Relaxed structures: Fm-3m Ag(111) on Pca21 ZrO2(110)

10 cells of Ag(111) on 2 of ZrO2(110), with [1-21] along [001]; the film is strained by +1.7% and +1.3% in the plane and −1.0% along its normal. The learned potential PET-MAD placed the film on the substrate, for up to three pairs of terminations. DFT then relaxed up to 6 Å on each side of the interface, with the rest of the substrate held and the rest of the film rigid, and the same atoms of each slab alone.

The interface (Ag50O80Zr40), relaxed in r2SCAN+rVV10:
170
Lattice="5.0854 0 0 0 14.6202 0 0 0 43.2" pbc="T T F"
O 1.215 3.359 7.423
O 1.215 10.669 7.423
O 3.441 0.464 7.456
O 3.441 7.774 7.456
O 3.852 3.262 7.63
O 3.852 10.572 7.63
Zr 5.019 1.582 7.904
Zr 0.037 4.946 7.872
Zr 5.019 8.892 7.904
Zr 0.037 12.256 7.872
O 0.856 6.869 7.965
O 0.856 14.179 7.965
O 3.312 5.369 8.785
O 3.312 12.679 8.785
Zr 2.553 3.383 9.208
Zr 2.57 7.21 9.221
Zr 2.553 10.693 9.208
Zr 2.57 14.52 9.221
O 1.28 1.692 9.533
O 1.28 9.002 9.533
O 0.772 4.556 9.645
O 0.772 11.866 9.645
O 3.845 1.618 9.653
O 3.845 8.928 9.653
O 1.264 6.861 11.026
O 1.264 14.171 11.026
O 3.262 3.972 11.074
O 3.262 11.282 11.074
O 3.811 6.755 11.189
O 3.811 14.065 11.189
Zr 0.03 1.262 11.34
Zr 0.03 8.573 11.34
Zr 5.068 5.088 11.484
Zr 5.068 12.398 11.484
O 0.712 3.098 11.94
O 0.712 10.408 11.94
O 3.252 1.59 12.391
O 3.252 8.9 12.391
Zr 2.551 6.93 12.903
Zr 2.551 14.24 12.903
Zr 2.551 3.395 13.028
Zr 2.551 10.706 13.028
O 0.709 0.696 13.25
O 1.272 5.247 13.155
O 0.709 8.007 13.25
O 1.272 12.557 13.155
O 3.814 5.114 13.283
O 3.814 12.424 13.283
O 3.252 0.184 14.733
O 1.272 3.077 14.7
O 3.252 7.495 14.733
O 1.272 10.387 14.7
O 3.814 2.944 14.828
O 3.814 10.254 14.828
Zr 0.008 4.796 14.954
Zr 0.008 12.106 14.954
Zr 0.008 1.261 15.079
Zr 0.008 8.571 15.079
O 0.709 6.601 15.591
O 0.709 13.911 15.591
O 3.252 5.098 16.044
O 3.252 12.409 16.044
Zr 2.551 3.129 16.556
Zr 2.551 10.439 16.556
Zr 2.551 6.904 16.681
Zr 2.551 14.214 16.681
O 1.272 1.446 16.807
O 1.272 8.756 16.807
O 3.814 1.312 16.935
O 0.709 4.205 16.902
O 3.814 8.623 16.935
O 0.709 11.515 16.902
O 3.252 3.693 18.385
O 1.272 6.585 18.352
O 3.252 11.003 18.385
O 1.272 13.895 18.352
O 3.814 6.452 18.48
O 3.814 13.762 18.48
Zr 0.008 0.994 18.606
Zr 0.008 8.304 18.606
Zr 0.008 4.769 18.731
Zr 0.008 12.079 18.731
O 0.709 2.799 19.244
O 0.709 10.109 19.244
O 3.257 1.292 19.699
O 3.256 8.602 19.694
Zr 2.535 6.623 20.175
Zr 2.535 13.931 20.175
Zr 2.56 3.117 20.308
Zr 2.563 10.428 20.302
O 1.268 4.954 20.447
O 1.267 12.263 20.454
O 0.721 0.411 20.567
O 3.809 4.826 20.6
O 0.724 7.726 20.56
O 3.81 12.138 20.606
O 1.279 2.793 21.981
O 3.313 7.139 22.011
O 1.287 10.095 21.975
O 3.301 14.433 22.013
O 3.808 2.671 22.101
O 3.812 9.994 22.086
Zr 0.008 4.499 22.349
Zr 5.073 0.995 22.416
Zr 5.081 8.309 22.413
Zr 0.006 11.798 22.362
O 0.756 6.319 22.87
O 0.74 13.622 22.901
O 3.35 4.814 23.537
O 3.343 12.114 23.591
Zr 2.494 10.126 23.747
Zr 2.493 2.835 23.764
Zr 2.531 6.716 23.832
Zr 2.521 14.029 23.842
O 1.287 1.155 23.995
O 1.289 8.433 23.996
O 3.752 1.033 24.2
O 0.828 3.922 24.177
O 3.751 8.384 24.192
O 0.796 11.159 24.178
Ag 1.044 4.757 26.378
Ag 3.629 0.378 26.537
Ag 1.054 1.825 26.508
Ag 1.012 7.651 26.503
Ag 3.585 9.129 26.516
Ag 0.99 10.65 26.468
Ag 3.547 12.094 26.454
Ag 3.596 3.3 26.611
Ag 3.579 6.176 26.61
Ag 1.046 13.538 26.578
Ag 1.885 0.376 28.836
Ag 4.439 1.823 28.843
Ag 1.856 3.298 28.808
Ag 1.842 6.21 28.805
Ag 4.405 7.695 28.845
Ag 1.85 9.163 28.779
Ag 4.405 10.601 28.784
Ag 1.862 12.043 28.835
Ag 4.401 13.516 28.821
Ag 4.451 4.751 28.858
Ag 0.17 0.367 31.138
Ag 2.712 1.829 31.138
Ag 0.17 3.292 31.138
Ag 2.712 4.754 31.138
Ag 0.17 6.216 31.138
Ag 2.712 7.678 31.138
Ag 0.17 9.14 31.138
Ag 2.712 10.602 31.138
Ag 0.17 12.064 31.138
Ag 2.712 13.526 31.138
Ag 3.561 0.364 33.461
Ag 1.018 1.826 33.461
Ag 3.561 3.288 33.461
Ag 1.018 4.75 33.461
Ag 3.561 6.212 33.461
Ag 1.018 7.674 33.461
Ag 3.561 9.136 33.461
Ag 1.018 10.598 33.461
Ag 3.561 12.06 33.461
Ag 1.018 13.522 33.461
Ag 1.867 0.367 35.79
Ag 4.41 1.829 35.79
Ag 1.867 3.291 35.79
Ag 4.41 4.753 35.79
Ag 1.867 6.215 35.79
Ag 4.41 7.677 35.79
Ag 1.867 9.139 35.79
Ag 4.41 10.601 35.79
Ag 1.867 12.063 35.79
Ag 4.41 13.525 35.79

The strained slab of Fm-3m Ag(111) alone (Ag50), relaxed in r2SCAN+rVV10:
50
Lattice="5.0854 0 0 0 14.6202 0 0 0 22.4" pbc="T T F"
Ag 3.568 0.369 6.581
Ag 1.025 1.83 6.582
Ag 3.568 3.293 6.581
Ag 1.026 4.754 6.581
Ag 3.567 6.216 6.581
Ag 1.024 7.679 6.581
Ag 3.566 9.141 6.581
Ag 1.023 10.602 6.581
Ag 3.565 12.065 6.581
Ag 1.025 13.525 6.581
Ag 1.872 0.367 8.885
Ag 4.414 1.829 8.886
Ag 1.872 3.291 8.886
Ag 4.415 4.754 8.886
Ag 1.872 6.216 8.885
Ag 4.415 7.678 8.885
Ag 1.872 9.139 8.886
Ag 4.414 10.602 8.885
Ag 1.871 12.063 8.886
Ag 4.414 13.526 8.885
Ag 0.176 0.365 11.197
Ag 2.719 1.827 11.197
Ag 0.176 3.29 11.197
Ag 2.719 4.752 11.197
Ag 0.176 6.214 11.197
Ag 2.719 7.676 11.197
Ag 0.176 9.138 11.197
Ag 2.719 10.6 11.197
Ag 0.176 12.062 11.197
Ag 2.719 13.524 11.197
Ag 3.567 0.362 13.519
Ag 1.024 1.824 13.519
Ag 3.567 3.286 13.519
Ag 1.024 4.748 13.519
Ag 3.567 6.21 13.519
Ag 1.024 7.672 13.519
Ag 3.567 9.134 13.519
Ag 1.024 10.596 13.519
Ag 3.567 12.058 13.519
Ag 1.024 13.52 13.519
Ag 1.874 0.365 15.848
Ag 4.416 1.827 15.848
Ag 1.874 3.289 15.848
Ag 4.416 4.751 15.848
Ag 1.874 6.213 15.848
Ag 4.416 7.675 15.848
Ag 1.874 9.137 15.848
Ag 4.416 10.599 15.848
Ag 1.874 12.061 15.848
Ag 4.416 13.523 15.848

The interface (Ag50O80Zr40), relaxed in r2SCAN+rVV10:
170
Lattice="5.0854 0 0 0 14.6202 0 0 0 43.2" pbc="T T F"
O 2.822 5.507 6.982
O 2.822 12.817 6.982
Zr 2.353 3.627 7.75
Zr 2.353 10.938 7.75
O 3.853 1.582 7.853
O 1.371 1.667 7.871
Zr 2.623 7.285 7.914
O 3.853 8.893 7.853
O 1.371 8.977 7.871
Zr 2.623 14.595 7.914
O 0.573 4.38 8.013
O 0.573 11.69 8.013
O 1.244 6.842 9.37
O 1.244 14.152 9.37
Zr 0.017 1.344 9.488
O 3.165 4.057 9.453
O 3.82 6.774 9.546
Zr 0.017 8.654 9.488
O 3.165 11.367 9.453
O 3.82 14.084 9.546
Zr 0.008 5.056 9.809
Zr 0.008 12.366 9.809
O 0.665 3.089 10.332
O 0.665 10.399 10.332
O 3.212 1.618 10.697
O 3.212 8.928 10.697
Zr 2.52 6.98 11.285
Zr 2.52 14.29 11.285
Zr 2.534 3.383 11.414
Zr 2.534 10.694 11.414
O 1.275 5.254 11.522
O 1.275 12.564 11.522
O 0.701 0.701 11.592
O 3.812 5.104 11.638
O 0.701 8.011 11.592
O 3.812 12.414 11.638
O 3.252 0.184 13.087
O 1.272 3.077 13.054
O 3.252 7.495 13.087
O 1.272 10.387 13.054
O 3.814 2.944 13.182
O 3.814 10.254 13.182
Zr 0.008 4.796 13.308
Zr 0.008 12.106 13.308
Zr 0.008 1.261 13.433
Zr 0.008 8.571 13.433
O 0.709 6.601 13.945
O 0.709 13.911 13.945
O 3.252 5.098 14.397
O 3.252 12.409 14.397
Zr 2.551 3.129 14.909
Zr 2.551 10.439 14.909
Zr 2.551 6.904 15.034
Zr 2.551 14.214 15.034
O 1.272 1.446 15.161
O 1.272 8.756 15.161
O 3.814 1.312 15.289
O 0.709 4.205 15.256
O 3.814 8.623 15.289
O 0.709 11.515 15.256
O 3.252 3.693 16.739
O 1.272 6.585 16.706
O 3.252 11.003 16.739
O 1.272 13.895 16.706
O 3.814 6.452 16.834
O 3.814 13.762 16.834
Zr 0.008 0.994 16.96
Zr 0.008 8.304 16.96
Zr 0.008 4.769 17.085
Zr 0.008 12.079 17.085
O 0.709 2.799 17.597
O 0.709 10.109 17.597
O 3.252 1.297 18.049
O 3.252 8.607 18.049
Zr 2.551 6.637 18.561
Zr 2.551 13.947 18.561
Zr 2.551 3.102 18.686
Zr 2.551 10.412 18.686
O 1.272 4.954 18.813
O 1.272 12.264 18.813
O 0.709 0.403 18.908
O 3.814 4.821 18.941
O 0.709 7.713 18.908
O 3.814 12.131 18.941
O 1.278 2.775 20.349
O 3.238 7.207 20.399
O 1.273 10.089 20.351
O 3.238 14.517 20.403
O 3.825 2.644 20.48
O 3.821 9.952 20.48
Zr 0.006 4.498 20.582
Zr 0 11.81 20.587
Zr 5.083 0.946 20.719
Zr 5.081 8.256 20.716
O 0.671 6.29 21.274
O 0.665 13.599 21.284
O 3.221 12.112 21.65
O 3.236 4.806 21.656
Zr 2.565 2.851 22.227
Zr 2.558 10.16 22.223
Zr 2.556 6.566 22.422
Zr 2.554 13.879 22.425
O 1.285 1.125 22.473
O 0.682 3.861 22.53
O 1.284 8.436 22.466
O 0.67 11.17 22.541
O 3.805 1.058 22.627
O 3.805 8.358 22.626
O 3.186 3.525 23.993
O 1.272 6.252 24.049
O 3.167 10.825 23.996
O 3.87 13.536 24.034
Zr 0.058 0.575 24.112
O 3.866 6.229 24.072
Zr 0.063 7.877 24.104
O 1.276 13.57 24.087
Zr 4.952 4.402 24.24
Zr 4.928 11.701 24.25
O 0.388 2.427 24.958
O 0.375 9.721 24.962
Ag 1.753 10.51 26.828
Ag 1.64 13.407 26.785
Ag 1.712 1.693 26.869
Ag 1.739 4.653 26.936
Ag 4.308 6.1 26.925
Ag 1.768 7.531 26.948
Ag 4.25 9.006 26.931
Ag 4.171 0.21 27.017
Ag 4.229 3.16 26.962
Ag 4.215 11.99 27.106
Ag 0.881 0.254 29.211
Ag 3.395 1.721 29.246
Ag 0.884 3.167 29.242
Ag 3.434 4.628 29.236
Ag 3.448 7.568 29.237
Ag 0.893 9.027 29.225
Ag 0.923 11.928 29.223
Ag 0.906 6.097 29.261
Ag 3.409 10.451 29.252
Ag 3.378 13.419 29.314
Ag 2.582 0.247 31.56
Ag 0.04 1.71 31.56
Ag 2.582 3.171 31.56
Ag 0.04 4.633 31.56
Ag 2.582 6.095 31.56
Ag 0.04 7.558 31.56
Ag 2.582 9.02 31.56
Ag 0.04 10.482 31.56
Ag 2.582 11.944 31.56
Ag 0.04 13.406 31.56
Ag 4.277 0.244 33.882
Ag 1.734 1.706 33.882
Ag 4.277 3.168 33.882
Ag 1.734 4.63 33.882
Ag 4.277 6.092 33.882
Ag 1.734 7.554 33.882
Ag 4.277 9.016 33.882
Ag 1.734 10.478 33.882
Ag 4.277 11.94 33.882
Ag 1.734 13.402 33.882
Ag 0.885 0.247 36.212
Ag 3.428 1.709 36.212
Ag 0.885 3.171 36.212
Ag 3.428 4.633 36.212
Ag 0.885 6.095 36.212
Ag 3.428 7.557 36.212
Ag 0.885 9.019 36.212
Ag 3.428 10.481 36.212
Ag 0.885 11.943 36.212
Ag 3.428 13.405 36.212
